Relaxed crystal structures

La5Ge3As (P63/mcm), relaxed in r2SCAN:
{"group": "P6_3/mcm", "cell": {"a": 9.16, "c": 7.376}, "sites": [["La", "4d", "1/3", "2/3", 0], ["La", "6g", 0.2498, 0, 0.25], ["Ge", "6g", 0.5975, 0, 0.25], ["As", "2b", 0, 0, 0]]}

La3TiAs5 (P63/mcm), relaxed in r2SCAN:
{"group": "P6_3/mcm", "cell": {"a": 9.011, "c": 5.984}, "sites": [["As", "4d", "1/3", "2/3", 0], ["As", "6g", 0.2406, 0, 0.25], ["La", "6g", 0.6194, 0, 0.25], ["Ti", "2b", 0, 0, 0]]}

La3ZrAs5 (P63/mcm), relaxed in r2SCAN:
{"group": "P6_3/mcm", "cell": {"a": 9.089, "c": 6.104}, "sites": [["As", "4d", "1/3", "2/3", 0], ["As", "6g", 0.2519, 0, 0.25], ["La", "6g", 0.6171, 0, 0.25], ["Zr", "2b", 0, 0, 0]]}

La3HfAs5 (P63/mcm), relaxed in r2SCAN:
{"group": "P6_3/mcm", "cell": {"a": 9.08, "c": 6.084}, "sites": [["As", "4d", "1/3", "2/3", 0], ["As", "6g", 0.2492, 0, 0.25], ["La", "6g", 0.6178, 0, 0.25], ["Hf", "2b", 0, 0, 0]]}

La3ZrSb2As3 (P63/mcm), relaxed in r2SCAN:
{"group": "P6_3/mcm", "cell": {"a": 9.421, "c": 6.222}, "sites": [["Sb", "4d", "1/3", "2/3", 0], ["As", "6g", 0.2445, 0, 0.25], ["La", "6g", 0.6315, 0, 0.25], ["Zr", "2b", 0, 0, 0]]}

La3ScSb2As3 (P63/mcm), relaxed in r2SCAN:
{"group": "P6_3/mcm", "cell": {"a": 9.406, "c": 6.21}, "sites": [["Sb", "4d", "1/3", "2/3", 0], ["As", "6g", 0.2438, 0, 0.25], ["La", "6g", 0.6343, 0, 0.25], ["Sc", "2b", 0, 0, 0]]}

La3Yb2Sb3As (P63/mcm), relaxed in r2SCAN:
{"group": "P6_3/mcm", "cell": {"a": 9.448, "c": 7.038}, "sites": [["Yb", "4d", "1/3", "2/3", 0], ["La", "6g", 0.2507, 0, 0.25], ["Sb", "6g", 0.6018, 0, 0.25], ["As", "2b", 0, 0, 0]]}

La3HfSb2As3 (P63/mcm), relaxed in r2SCAN:
{"group": "P6_3/mcm", "cell": {"a": 9.427, "c": 6.201}, "sites": [["Sb", "4d", "1/3", "2/3", 0], ["As", "6g", 0.2413, 0, 0.25], ["La", "6g", 0.633, 0, 0.25], ["Hf", "2b", 0, 0, 0]]}
